Relaxed point defects in Ga2SbAs (P-4m2)

Each is one defect in a periodic cell, named by the atoms that it adds and removes. Nearby atoms may have rearranged, and its site needn't be the most stable one. Unless it was free, the lattice is the bulk crystal's, which may come from another functional.

One interstitial H atom (As12Ga24HSb12, charge +1), loosely relaxed in r2SCAN+rVV10:
49
Lattice="-4.1569 -8.3137 -5.8799 4.1569 -8.3137 5.8799 -8.3137 4.1569 5.8799" pbc="T T T"
As -6.252 -6.228 -2.937
H -2.152 -7.082 -2.13
Ga -2.102 -12.533 -1.594
Ga -6.241 -8.322 -1.611
Ga -6.239 -4.153 -1.576
Ga -2.076 -4.021 -1.544
Ga -2.069 -8.824 -1.28
Sb -8.302 -8.309 -0.012
Sb -4.215 -8.34 0.042
Sb -8.323 -4.158 -0.003
Sb -4.162 -4.163 0.001
Sb -0.006 0 0.004
Ga -0.086 -14.519 1.508
Ga -8.242 -2.069 1.526
Ga -4.177 -10.432 1.605
Ga 0.008 -10.403 1.597
Ga -8.276 -6.236 1.554
Ga -4.123 -6.232 1.576
Ga -0.022 -6.215 1.579
Ga -4.157 -2.086 1.568
Ga -0.041 -2.081 1.557
As -10.404 -1.773 2.758
As -2.08 -10.391 2.945
As -10.396 -6.349 2.875
As -6.214 -6.251 2.929
As -2.085 -2.091 2.94
As -6.252 -10.407 2.956
As -2.071 -6.236 2.954
As -6.222 -2.079 2.95
Ga -6.248 -12.48 4.305
Ga -6.232 -8.325 4.296
Ga -2.069 -8.315 4.302
Ga 2.069 -8.287 4.307
Ga -6.204 -4.176 4.272
Ga -2.074 -4.157 4.309
Ga -6.228 0.006 4.298
Sb -8.331 -8.283 5.844
Sb -4.149 -8.293 5.867
Sb -0.001 -8.32 5.888
Sb -8.241 -4.16 5.91
Sb -0.003 -4.171 5.885
Sb -4.149 -4.145 5.877
Sb -8.302 0.001 5.874
Ga -4.151 -6.219 7.444
Ga -4.154 -2.068 7.439
Ga -0.016 -6.245 7.453
As -6.223 -6.176 8.818
As -2.085 -6.236 8.823
As -6.238 -2.097 8.798

One interstitial H atom (As12Ga24HSb12, charge -1), loosely relaxed in r2SCAN+rVV10:
49
Lattice="-4.1569 -8.3137 -5.8799 4.1569 -8.3137 5.8799 -8.3137 4.1569 5.8799" pbc="T T T"
H -3.9 -8.326 -2.879
As -6.216 -6.231 -2.915
Ga -2.573 -8.317 -1.911
Ga -2.06 -12.528 -1.595
Ga -6.192 -8.314 -1.552
Ga -6.226 -4.154 -1.552
Ga -2.071 -4.107 -1.587
Sb -0.236 -8.307 -0.142
Sb -4.134 -12.461 0.014
Sb -0.012 -12.486 0.011
Sb -8.312 -4.16 0.025
Sb -4.139 -4.161 0.018
Sb -0.019 -4.136 0.01
Sb -4.194 -8.292 0.131
Ga -0.007 -10.329 1.488
Ga -0.005 -6.286 1.487
Ga 0.023 -14.583 1.587
Ga -4.132 -10.402 1.621
Ga -8.269 -6.266 1.577
Ga -4.133 -6.204 1.647
Ga -8.277 -2.057 1.573
Ga -4.138 -2.083 1.592
Ga 0.029 -2.046 1.591
As -10.348 -6.34 2.909
As -10.357 -1.983 2.911
As -6.226 -10.406 2.957
As -2.04 -10.393 2.962
As -6.223 -6.224 2.986
As -2.03 -6.219 2.962
As -6.219 -2.083 2.959
As -2.054 -2.075 2.959
Ga -6.234 -12.486 4.309
Ga -6.248 -8.321 4.317
Ga -2.052 -8.303 4.31
Ga 2.088 -8.319 4.266
Ga -2.068 -4.148 4.325
Ga -6.257 -0.003 4.318
Ga -6.329 -4.147 4.374
Sb -4.14 -8.307 5.871
Sb 0.03 -8.317 5.893
Sb -4.176 -4.154 5.874
Sb -4.152 -0.007 5.865
Ga -4.145 -6.228 7.446
Ga -4.142 -2.078 7.445
Ga 0.024 -6.233 7.462
As -6.246 -6.218 8.783
As -2.065 -6.245 8.818
As -6.242 -2.104 8.782
Sb -4.165 -4.165 11.736

One interstitial H atom (As12Ga24HSb12, atomic moments summing to 0.5 μB), loosely relaxed in r2SCAN+rVV10:
49
Lattice="-4.1569 -8.3137 -5.8799 4.1569 -8.3137 5.8799 -8.3137 4.1569 5.8799" pbc="T T T"
Sb -4.166 -8.304 -5.844
As -6.244 -6.228 -2.924
H -2.101 -7.236 -2.308
Ga -2.109 -12.55 -1.603
Ga -6.225 -8.321 -1.582
Ga -6.253 -4.15 -1.559
Ga -2.073 -4.023 -1.535
Ga -2.073 -8.703 -1.396
Sb -0.04 -12.422 -0.041
Sb -8.308 -8.313 -0.006
Sb -8.335 -4.151 0.025
Sb -4.165 -4.162 0.008
Sb -4.182 -8.363 0.05
Ga -0.071 -14.48 1.51
Ga -8.264 -2.02 1.514
Ga -4.19 -10.425 1.613
Ga 0.017 -10.409 1.615
Ga -8.299 -6.245 1.575
Ga -4.125 -6.248 1.57
Ga -0.003 -6.243 1.559
Ga -4.157 -2.086 1.583
Ga -0.009 -2.083 1.578
As -10.401 -1.655 2.705
As -2.085 -10.395 2.949
As -10.392 -6.373 2.919
As -6.217 -6.249 2.93
As -2.057 -6.231 2.936
As -6.237 -2.083 2.947
As -2.076 -2.088 2.948
As -6.265 -10.416 2.971
Ga -6.262 -12.483 4.326
Ga -6.244 -8.323 4.306
Ga -2.054 -8.304 4.286
Ga 2.079 -8.295 4.31
Ga -6.239 -4.176 4.293
Ga -2.072 -4.163 4.312
Ga -6.238 -0.002 4.302
Sb -4.131 -8.271 5.839
Sb 0.004 -8.319 5.893
Sb -8.28 -4.197 5.921
Sb -4.156 -4.153 5.872
Sb 0 -4.168 5.891
Sb -8.305 0.001 5.888
Ga -4.16 -2.081 7.445
Ga -4.155 -6.222 7.451
Ga -0.008 -6.241 7.463
As -6.211 -6.183 8.84
As -2.085 -6.237 8.831
As -6.234 -2.123 8.807
